Relaxed structures from a DFT study of S at the Σ7 (21-30)[0001] symmetric tilt grain boundary in hcp Ru

They can include metastable forms and reference structures, such as a clean host or a free molecule. Learned potentials proposed many of the starting structures, and made any amorphous part.

A periodic cell (Ru107S), relaxed in r2SCAN with the first 16 atoms held:
108
Lattice="4.2623 7.1544 0 -4.2623 7.1544 0 0 0 24.4834" pbc="T T T"
Ru 1.066 2.713 0.559
Ru -1.065 4.311 0.594
Ru 1.066 9.867 0.559
Ru -1.065 11.465 0.594
Ru -3.196 7.284 0.99
Ru 1.066 7.285 0.99
Ru -1.065 8.839 1.774
Ru 3.197 8.84 1.774
Ru 1.066 2.329 22.514
Ru 1.066 9.484 22.514
Ru -1.065 6.449 23.426
Ru 3.197 6.448 23.426
Ru 1.066 4.989 23.677
Ru 1.066 12.144 23.677
Ru -1.065 8.812 23.876
Ru 3.197 8.812 23.876
Ru 1.066 4.819 2.062
Ru 1.066 11.973 2.062
Ru -1.065 6.305 2.33
Ru 3.197 6.305 2.332
Ru 1.066 2.244 3.123
Ru 1.066 9.399 3.124
Ru -1.065 3.792 3.294
Ru -1.066 10.946 3.293
Ru -3.195 6.857 3.821
Ru 1.065 6.857 3.821
Ru -1.065 8.374 4.279
Ru 3.198 8.373 4.279
Ru 1.067 4.308 4.763
Ru 1.065 11.463 4.762
Ru -1.065 5.847 5.02
Ru 3.198 5.848 5.022
Ru -3.196 8.896 5.726
Ru 1.066 8.895 5.726
Ru -1.065 3.277 5.968
Ru -1.065 10.431 5.973
Ru -3.197 6.364 6.503
Ru 1.066 6.364 6.503
Ru -1.065 7.891 6.914
Ru 3.197 7.887 6.905
Ru 1.067 3.81 7.426
Ru 1.065 10.965 7.426
Ru -1.065 5.342 7.652
Ru -1.065 12.496 7.657
Ru -3.196 8.423 8.386
Ru 1.066 8.423 8.385
Ru -1.065 2.795 8.651
Ru -1.065 9.952 8.654
Ru -3.201 5.859 9.086
Ru 1.072 5.859 9.086
Ru -1.065 7.377 9.529
Ru 3.198 7.38 9.537
Ru 1.083 3.303 10.122
Ru 1.051 10.457 10.121
Ru -1.065 4.833 10.25
Ru -1.065 12.02 10.279
Ru -3.163 7.883 11.126
Ru 1.033 7.884 11.126
Ru -1.065 2.266 11.316
Ru -1.066 9.419 11.431
Ru -3.153 5.549 11.616
Ru 1.021 5.552 11.617
Ru 1.052 2.879 12.809
Ru -1.065 4.465 12.78
Ru 1.08 10.034 12.809
Ru -1.065 11.727 12.806
Ru -1.065 7.027 13.243
S 3.196 6.923 13.876
Ru -3.13 5.446 14.027
Ru 1.001 5.445 14.027
Ru -1.066 2.381 14.303
Ru -1.065 9.533 14.28
Ru -3.182 8 14.566
Ru 1.051 8.001 14.566
Ru -1.065 4.863 15.4
Ru -1.065 12.033 15.418
Ru 1.068 3.345 15.559
Ru 1.063 10.5 15.56
Ru -1.065 7.466 16.052
Ru 3.197 7.448 16.17
Ru -3.174 5.936 16.541
Ru 1.044 5.936 16.541
Ru -1.066 2.835 17.034
Ru -1.065 9.999 17.029
Ru -3.19 8.46 17.295
Ru 1.059 8.46 17.296
Ru -1.065 5.425 17.997
Ru 3.197 5.425 17.991
Ru 1.068 3.887 18.238
Ru 1.065 11.042 18.238
Ru -1.066 7.953 18.772
Ru 3.197 7.959 18.792
Ru -3.194 6.432 19.182
Ru 1.064 6.432 19.182
Ru -1.065 3.361 19.692
Ru -1.066 10.514 19.692
Ru 1.067 1.829 19.921
Ru 1.064 8.984 19.921
Ru -1.065 5.907 20.651
Ru 3.197 5.908 20.655
Ru 1.068 4.38 20.924
Ru 1.064 11.535 20.924
Ru -1.064 8.468 21.351
Ru 3.197 8.47 21.357
Ru -3.195 6.954 21.805
Ru 1.064 6.954 21.805
Ru -1.065 3.9 22.407
Ru -1.065 11.052 22.408

A slab (Ru108S, net moment 4.5 μB), relaxed in r2SCAN with the first 16 atoms held:
109
Lattice="4.2623 7.1544 0 -4.2623 7.1544 0 0 0 36.46" pbc="T T F"
Ru 1.067 2.347 16.278
Ru 1.067 9.502 16.278
Ru -1.064 6.462 17.182
Ru 3.198 6.462 17.182
Ru 1.067 4.999 17.436
Ru 1.067 12.153 17.436
Ru -1.064 8.826 17.639
Ru 3.198 8.826 17.639
Ru 1.067 2.718 18.807
Ru -1.064 4.32 18.838
Ru 1.067 9.873 18.807
Ru -1.064 11.473 18.838
Ru -3.195 7.293 19.244
Ru 1.067 7.293 19.244
Ru -1.064 8.841 20.022
Ru 3.198 8.842 20.022
S 1.067 4.659 5.328
Ru -1.07 4.424 6.478
Ru -1.059 11.579 6.479
Ru 1.067 2.806 6.763
Ru 1.067 10.051 6.769
Ru -1.09 6.962 7.323
Ru 3.223 6.962 7.323
Ru -3.195 5.43 7.575
Ru 1.067 5.467 7.568
Ru -1.052 2.339 8.142
Ru -1.077 9.493 8.142
Ru -3.195 7.983 8.447
Ru 1.067 8.005 8.428
Ru -1.057 4.952 9.016
Ru -1.072 12.106 9.016
Ru 1.067 3.409 9.311
Ru 1.067 10.569 9.295
Ru -1.064 7.466 9.901
Ru 3.198 7.466 9.901
Ru -3.195 5.94 10.222
Ru 1.067 5.952 10.229
Ru -1.064 2.88 10.793
Ru -1.065 10.034 10.793
Ru -3.195 8.495 11.067
Ru 1.067 8.498 11.06
Ru -1.064 5.436 11.721
Ru 3.198 5.436 11.721
Ru 1.067 3.908 11.988
Ru 1.067 11.06 11.989
Ru -1.065 7.982 12.537
Ru 3.198 7.982 12.537
Ru -3.195 6.453 12.907
Ru 1.067 6.456 12.911
Ru -1.063 3.386 13.448
Ru -1.065 10.541 13.448
Ru 1.067 1.853 13.684
Ru 1.067 9.008 13.682
Ru -1.065 5.928 14.389
Ru 3.198 5.928 14.389
Ru 1.067 4.404 14.684
Ru 1.067 11.558 14.681
Ru -1.065 8.488 15.117
Ru 3.198 8.488 15.117
Ru 1.067 6.971 15.55
Ru -3.195 6.971 15.552
Ru -1.065 3.916 16.167
Ru -1.064 11.07 16.167
Ru 1.067 4.814 20.316
Ru 1.067 11.969 20.316
Ru -1.064 6.302 20.596
Ru 3.198 6.302 20.596
Ru 1.067 2.236 21.374
Ru 1.067 9.391 21.374
Ru -1.064 3.785 21.547
Ru -1.064 10.939 21.547
Ru -3.195 6.845 22.091
Ru 1.067 6.845 22.091
Ru -1.064 8.363 22.53
Ru 3.198 8.363 22.53
Ru 1.067 4.296 23.026
Ru 1.067 11.451 23.026
Ru -1.064 5.835 23.305
Ru 3.198 5.835 23.304
Ru -3.196 8.877 23.977
Ru 1.067 8.877 23.977
Ru -1.064 3.266 24.227
Ru -1.064 10.42 24.227
Ru -3.196 6.339 24.78
Ru 1.067 6.339 24.78
Ru -1.064 7.86 25.15
Ru 3.198 7.86 25.15
Ru 1.067 3.784 25.695
Ru 1.067 10.938 25.695
Ru -1.064 5.31 25.961
Ru -1.064 12.464 25.961
Ru -3.195 8.41 26.614
Ru 1.066 8.41 26.614
Ru -1.064 2.785 26.908
Ru -1.064 9.94 26.908
Ru -3.195 5.826 27.437
Ru 1.067 5.826 27.437
Ru -1.064 7.341 27.795
Ru 3.198 7.34 27.794
Ru 1.067 3.287 28.35
Ru 1.067 10.441 28.35
Ru -1.064 4.813 28.642
Ru -1.064 11.968 28.643
Ru -3.196 7.732 29.194
Ru 1.067 7.732 29.193
Ru -1.064 2.22 29.443
Ru -1.065 9.374 29.443
Ru -3.195 5.501 29.959
Ru 1.066 5.501 29.959

A slab (Ru108S, net moment 3.4 μB), relaxed in r2SCAN with the first 16 atoms held:
109
Lattice="4.2623 7.1544 0 -4.2623 7.1544 0 0 0 36.46" pbc="T T F"
Ru 1.067 2.347 16.278
Ru 1.067 9.502 16.278
Ru -1.064 6.462 17.182
Ru 3.198 6.462 17.182
Ru 1.067 4.999 17.436
Ru 1.067 12.153 17.436
Ru -1.064 8.826 17.639
Ru 3.198 8.826 17.639
Ru 1.067 2.718 18.807
Ru -1.064 4.32 18.838
Ru 1.067 9.873 18.807
Ru -1.064 11.473 18.838
Ru -3.195 7.293 19.244
Ru 1.067 7.293 19.244
Ru -1.064 8.841 20.022
Ru 3.198 8.842 20.022
Ru -1.064 4.443 6.503
Ru -1.064 11.597 6.503
Ru 1.067 2.882 6.757
Ru 1.067 10.037 6.757
Ru -1.064 6.93 7.323
Ru 3.199 6.93 7.323
Ru -3.195 5.443 7.581
Ru 1.067 5.443 7.581
Ru -1.064 2.341 8.142
Ru -1.064 9.495 8.142
Ru -3.195 8.003 8.432
Ru 1.067 8.003 8.432
Ru -1.064 4.934 9.027
Ru -1.064 12.088 9.027
Ru 1.067 3.41 9.303
Ru 1.067 10.565 9.303
Ru -1.064 7.469 9.899
Ru 3.199 7.469 9.899
Ru -3.195 5.951 10.221
Ru 1.067 5.951 10.221
Ru -1.064 2.875 10.798
Ru -1.064 10.03 10.798
Ru -3.195 8.494 11.066
Ru 1.067 8.494 11.066
Ru -1.064 5.438 11.723
Ru 3.198 5.438 11.723
Ru 1.067 3.908 11.99
Ru 1.067 11.062 11.99
Ru -1.064 7.979 12.538
Ru 3.198 7.979 12.538
Ru -3.195 6.455 12.91
Ru 1.067 6.455 12.91
Ru -1.064 3.387 13.45
Ru -1.064 10.541 13.45
Ru 1.067 1.854 13.682
Ru 1.067 9.008 13.682
Ru -1.064 5.928 14.391
Ru 3.198 5.928 14.391
Ru 1.067 4.403 14.683
Ru 1.067 11.557 14.683
Ru -1.064 8.488 15.116
Ru 3.198 8.488 15.116
Ru -3.195 6.971 15.552
Ru 1.067 6.971 15.552
Ru -1.064 3.916 16.167
Ru -1.064 11.07 16.167
Ru 1.067 4.815 20.316
Ru 1.067 11.97 20.314
Ru -1.065 6.302 20.593
Ru 3.198 6.302 20.592
Ru 1.067 2.238 21.373
Ru 1.067 9.392 21.375
Ru -1.065 3.786 21.547
Ru -1.064 10.941 21.547
Ru -3.196 6.847 22.087
Ru 1.067 6.847 22.089
Ru -1.066 8.366 22.534
Ru 3.2 8.366 22.534
Ru 1.067 4.3 23.021
Ru 1.067 11.453 23.024
Ru -1.065 5.838 23.303
Ru 3.198 5.838 23.303
Ru -3.196 8.879 23.986
Ru 1.067 8.878 23.98
Ru -1.065 3.265 24.222
Ru -1.064 10.419 24.222
Ru -3.196 6.342 24.785
Ru 1.067 6.346 24.779
Ru -1.066 7.863 25.157
Ru 3.199 7.863 25.157
Ru 1.067 3.789 25.683
Ru 1.067 10.935 25.692
Ru -1.059 5.309 25.958
Ru -1.07 12.464 25.958
Ru -3.196 8.407 26.61
Ru 1.067 8.41 26.617
Ru -1.06 2.799 26.914
Ru -1.069 9.953 26.914
Ru -3.196 5.799 27.411
Ru 1.067 5.831 27.446
Ru -1.079 7.34 27.801
Ru 3.212 7.34 27.801
Ru 1.067 3.319 28.342
Ru 1.067 10.441 28.346
Ru -1.079 4.826 28.622
Ru -1.05 11.98 28.622
Ru 1.067 7.748 29.206
Ru -3.196 7.664 29.284
Ru -1.084 2.208 29.451
Ru -1.045 9.363 29.451
Ru -3.196 5.45 29.952
Ru 1.067 5.525 29.961
S 1.067 2.466 30.575

A slab (Ru108S, net moment 4.8 μB), relaxed in r2SCAN with the first 16 atoms held:
109
Lattice="4.2623 7.1544 0 -4.2623 7.1544 0 0 0 36.46" pbc="T T F"
Ru 1.067 2.347 16.278
Ru 1.067 9.502 16.278
Ru -1.064 6.462 17.182
Ru 3.198 6.462 17.182
Ru 1.067 4.999 17.436
Ru 1.067 12.153 17.436
Ru -1.064 8.826 17.639
Ru 3.198 8.826 17.639
Ru 1.067 2.718 18.807
Ru -1.064 4.32 18.838
Ru 1.067 9.873 18.807
Ru -1.064 11.473 18.838
Ru -3.195 7.293 19.244
Ru 1.067 7.293 19.244
Ru -1.064 8.841 20.022
Ru 3.198 8.842 20.022
S -1.064 9.097 5.89
Ru -1.064 4.417 6.507
Ru -1.064 11.645 6.483
Ru 1.076 2.892 6.738
Ru 1.058 10.046 6.738
Ru -1.064 6.943 7.249
Ru 3.198 6.927 7.308
Ru -3.191 5.452 7.571
Ru 1.063 5.452 7.571
Ru -1.064 2.354 8.135
Ru -1.064 9.488 8.202
Ru -3.22 7.993 8.439
Ru 1.092 7.994 8.439
Ru -1.064 4.924 9.022
Ru -1.064 12.091 9.018
Ru 1.069 3.402 9.306
Ru 1.065 10.556 9.306
Ru -1.064 7.47 9.883
Ru 3.198 7.47 9.9
Ru -3.189 5.944 10.212
Ru 1.061 5.944 10.212
Ru -1.064 2.878 10.796
Ru -1.064 10.038 10.819
Ru -3.195 8.491 11.063
Ru 1.067 8.491 11.063
Ru -1.064 5.438 11.719
Ru 3.198 5.439 11.72
Ru 1.068 3.909 11.995
Ru 1.066 11.063 11.995
Ru -1.064 7.977 12.532
Ru 3.198 7.98 12.534
Ru -3.196 6.454 12.909
Ru 1.068 6.454 12.909
Ru -1.064 3.384 13.448
Ru -1.064 10.543 13.456
Ru 1.068 1.851 13.683
Ru 1.066 9.006 13.683
Ru -1.064 5.929 14.389
Ru 3.198 5.929 14.391
Ru 1.065 4.403 14.683
Ru 1.069 11.558 14.683
Ru -1.064 8.488 15.116
Ru 3.198 8.49 15.115
Ru -3.195 6.97 15.55
Ru 1.067 6.971 15.55
Ru -1.064 3.915 16.168
Ru -1.064 11.072 16.168
Ru 1.067 4.814 20.317
Ru 1.067 11.969 20.317
Ru -1.064 6.302 20.596
Ru 3.198 6.302 20.596
Ru 1.067 2.236 21.374
Ru 1.067 9.39 21.374
Ru -1.064 3.785 21.547
Ru -1.064 10.939 21.547
Ru -3.196 6.845 22.091
Ru 1.067 6.845 22.091
Ru -1.064 8.362 22.531
Ru 3.198 8.362 22.531
Ru 1.067 4.296 23.026
Ru 1.067 11.45 23.026
Ru -1.064 5.835 23.305
Ru 3.198 5.835 23.305
Ru -3.195 8.877 23.977
Ru 1.067 8.877 23.977
Ru -1.064 3.265 24.227
Ru -1.064 10.42 24.227
Ru -3.195 6.338 24.78
Ru 1.067 6.338 24.78
Ru 3.198 7.86 25.15
Ru -1.064 7.86 25.15
Ru 1.067 3.783 25.695
Ru 1.067 10.938 25.695
Ru -1.064 5.309 25.961
Ru -1.064 12.463 25.962
Ru -3.196 8.409 26.614
Ru 1.067 8.409 26.614
Ru -1.064 2.785 26.909
Ru -1.064 9.938 26.908
Ru -3.196 5.825 27.438
Ru 1.067 5.825 27.438
Ru -1.064 7.339 27.794
Ru 3.198 7.34 27.795
Ru 1.067 3.286 28.35
Ru 1.067 10.441 28.35
Ru -1.064 4.813 28.643
Ru -1.064 11.967 28.642
Ru -3.195 7.731 29.194
Ru 1.067 7.731 29.194
Ru -1.064 2.219 29.444
Ru -1.064 9.373 29.443
Ru -3.196 5.5 29.959
Ru 1.067 5.5 29.959

A slab (Ru107S, net moment 6.9 μB), relaxed in r2SCAN with the first 16 atoms held:
108
Lattice="4.2623 7.1544 0 -4.2623 7.1544 0 0 0 36.46" pbc="T T F"
Ru 1.067 2.347 16.278
Ru 1.067 9.502 16.278
Ru -1.064 6.462 17.182
Ru 3.198 6.462 17.182
Ru 1.067 4.999 17.436
Ru 1.067 12.153 17.436
Ru -1.064 8.826 17.639
Ru 3.198 8.826 17.639
Ru 1.067 2.718 18.807
Ru -1.064 4.32 18.838
Ru 1.067 9.873 18.807
Ru -1.064 11.473 18.838
Ru -3.195 7.293 19.244
Ru 1.067 7.293 19.244
Ru -1.064 8.841 20.022
Ru 3.198 8.842 20.022
S 0.142 6.024 5.498
Ru -1.19 4.428 6.494
Ru -1.008 11.582 6.496
Ru 1.072 9.985 6.743
Ru 1.083 2.824 6.762
Ru -1.097 6.961 7.246
Ru 3.215 6.957 7.326
Ru 1.069 5.438 7.545
Ru -3.191 5.462 7.609
Ru -1.063 2.34 8.137
Ru -1.061 9.503 8.156
Ru -3.186 8.007 8.442
Ru 1.073 8.006 8.449
Ru -1.065 4.943 9.028
Ru -1.07 12.09 9.017
Ru 1.057 3.413 9.295
Ru 1.063 10.56 9.304
Ru -1.059 7.467 9.903
Ru 3.205 7.466 9.907
Ru -3.197 5.946 10.23
Ru 1.058 5.947 10.209
Ru -1.059 2.878 10.792
Ru -1.066 10.031 10.794
Ru -3.193 8.491 11.071
Ru 1.07 8.492 11.062
Ru -1.064 5.437 11.72
Ru 3.194 5.438 11.717
Ru 1.067 3.907 11.988
Ru 1.065 11.06 11.989
Ru -1.062 7.978 12.541
Ru 3.197 7.978 12.54
Ru -3.195 6.454 12.908
Ru 1.068 6.455 12.912
Ru -1.063 3.386 13.449
Ru -1.065 10.541 13.453
Ru 1.067 1.854 13.684
Ru 1.067 9.009 13.683
Ru -1.064 5.927 14.39
Ru 3.199 5.928 14.388
Ru 1.067 4.403 14.683
Ru 1.067 11.557 14.682
Ru -1.064 8.488 15.114
Ru 3.198 8.489 15.117
Ru 1.068 6.971 15.549
Ru -3.195 6.971 15.552
Ru -1.064 3.915 16.166
Ru -1.064 11.07 16.166
Ru 1.067 4.815 20.319
Ru 1.067 11.971 20.314
Ru -1.064 6.303 20.6
Ru 3.197 6.303 20.599
Ru 1.067 2.236 21.374
Ru 1.067 9.391 21.373
Ru -1.065 3.786 21.545
Ru -1.063 10.941 21.544
Ru -3.196 6.847 22.093
Ru 1.067 6.845 22.101
Ru -1.063 8.362 22.533
Ru 3.197 8.362 22.533
Ru 1.067 4.295 23.023
Ru 1.067 11.45 23.025
Ru -1.06 5.835 23.304
Ru 3.194 5.835 23.304
Ru -3.195 8.883 23.975
Ru 1.067 8.88 23.974
Ru -1.063 3.267 24.219
Ru -1.065 10.421 24.219
Ru -3.195 6.336 24.781
Ru 1.067 6.334 24.808
Ru -1.066 7.858 25.145
Ru 3.199 7.858 25.145
Ru 1.067 3.786 25.698
Ru 1.067 10.945 25.684
Ru -1.062 5.31 25.974
Ru -1.066 12.464 25.974
Ru -3.195 8.413 26.619
Ru 1.067 8.389 26.625
Ru -1.062 2.778 26.895
Ru -1.066 9.933 26.895
Ru -3.196 5.838 27.429
Ru 1.067 5.837 27.479
Ru -1.069 7.335 27.787
Ru 3.202 7.335 27.787
Ru 1.067 3.327 28.329
Ru 1.067 10.393 28.363
Ru -1.111 4.789 28.605
Ru -1.017 11.944 28.605
Ru -3.196 7.732 29.209
Ru 1.067 7.879 29.163
Ru -1.002 2.254 29.423
Ru -1.127 9.408 29.423
Ru -3.195 5.451 29.944

A slab (Ru107S, net moment 6.6 μB), relaxed in r2SCAN with the first 16 atoms held:
108
Lattice="4.2623 7.1544 0 -4.2623 7.1544 0 0 0 36.46" pbc="T T F"
Ru 1.067 2.347 16.278
Ru 1.067 9.502 16.278
Ru -1.064 6.462 17.182
Ru 3.198 6.462 17.182
Ru 1.067 4.999 17.436
Ru 1.067 12.153 17.436
Ru -1.064 8.826 17.639
Ru 3.198 8.826 17.639
Ru 1.067 2.718 18.807
Ru -1.064 4.32 18.838
Ru 1.067 9.873 18.807
Ru -1.064 11.473 18.838
Ru -3.195 7.293 19.244
Ru 1.067 7.293 19.244
Ru -1.064 8.841 20.022
Ru 3.198 8.842 20.022
Ru -1.064 4.442 6.503
Ru -1.064 11.597 6.503
Ru 1.067 2.882 6.757
Ru 1.067 10.037 6.757
Ru -1.064 6.93 7.323
Ru 3.199 6.93 7.323
Ru -3.195 5.443 7.581
Ru 1.067 5.443 7.581
Ru -1.064 2.341 8.142
Ru -1.064 9.495 8.142
Ru -3.195 8.003 8.432
Ru 1.067 8.003 8.432
Ru -1.064 4.934 9.027
Ru -1.064 12.088 9.027
Ru 1.067 3.41 9.303
Ru 1.067 10.565 9.303
Ru -1.064 7.469 9.898
Ru 3.199 7.469 9.898
Ru -3.195 5.951 10.221
Ru 1.067 5.951 10.221
Ru -1.064 2.875 10.799
Ru -1.064 10.03 10.799
Ru -3.195 8.494 11.066
Ru 1.067 8.494 11.066
Ru -1.064 5.438 11.723
Ru 3.198 5.438 11.723
Ru 1.067 3.908 11.99
Ru 1.067 11.062 11.99
Ru -1.064 7.978 12.538
Ru 3.199 7.979 12.538
Ru -3.195 6.455 12.91
Ru 1.067 6.455 12.91
Ru -1.064 3.386 13.449
Ru -1.064 10.541 13.449
Ru 1.067 1.853 13.683
Ru 1.067 9.008 13.683
Ru -1.064 5.928 14.39
Ru 3.198 5.928 14.39
Ru 1.067 4.403 14.683
Ru 1.067 11.557 14.683
Ru -1.064 8.488 15.116
Ru 3.198 8.488 15.116
Ru -3.195 6.971 15.552
Ru 1.067 6.971 15.552
Ru -1.064 3.916 16.167
Ru -1.064 11.07 16.167
Ru 1.067 4.816 20.317
Ru 1.067 11.97 20.317
Ru -1.065 6.303 20.598
Ru 3.198 6.303 20.598
Ru 1.067 2.235 21.375
Ru 1.067 9.391 21.375
Ru -1.064 3.786 21.547
Ru -1.065 10.941 21.547
Ru -3.195 6.847 22.098
Ru 1.067 6.844 22.096
Ru -1.064 8.363 22.533
Ru 3.198 8.363 22.533
Ru 1.067 4.294 23.029
Ru 1.067 11.448 23.027
Ru -1.062 5.832 23.304
Ru 3.196 5.832 23.304
Ru -3.195 8.879 23.974
Ru 1.067 8.884 23.974
Ru -1.063 3.267 24.227
Ru -1.065 10.421 24.227
Ru -3.195 6.332 24.781
Ru 1.067 6.34 24.777
Ru -1.065 7.864 25.146
Ru 3.199 7.864 25.146
Ru 1.067 3.784 25.703
Ru 1.067 10.943 25.693
Ru -1.06 5.313 25.975
Ru -1.068 12.468 25.975
Ru -3.195 8.414 26.624
Ru 1.067 8.389 26.636
Ru -1.062 2.778 26.907
Ru -1.067 9.932 26.907
Ru -3.195 5.828 27.438
Ru 1.067 5.861 27.423
Ru -1.086 7.345 27.769
Ru 3.22 7.345 27.769
Ru 1.067 10.438 28.343
Ru 1.067 3.252 28.356
Ru -1.079 4.787 28.65
Ru -1.049 11.941 28.65
Ru -3.195 7.745 29.215
Ru 1.067 7.843 29.193
Ru -1.074 2.188 29.431
Ru -1.054 9.342 29.431
S 1.066 5.469 29.735
Ru -3.196 5.487 29.96
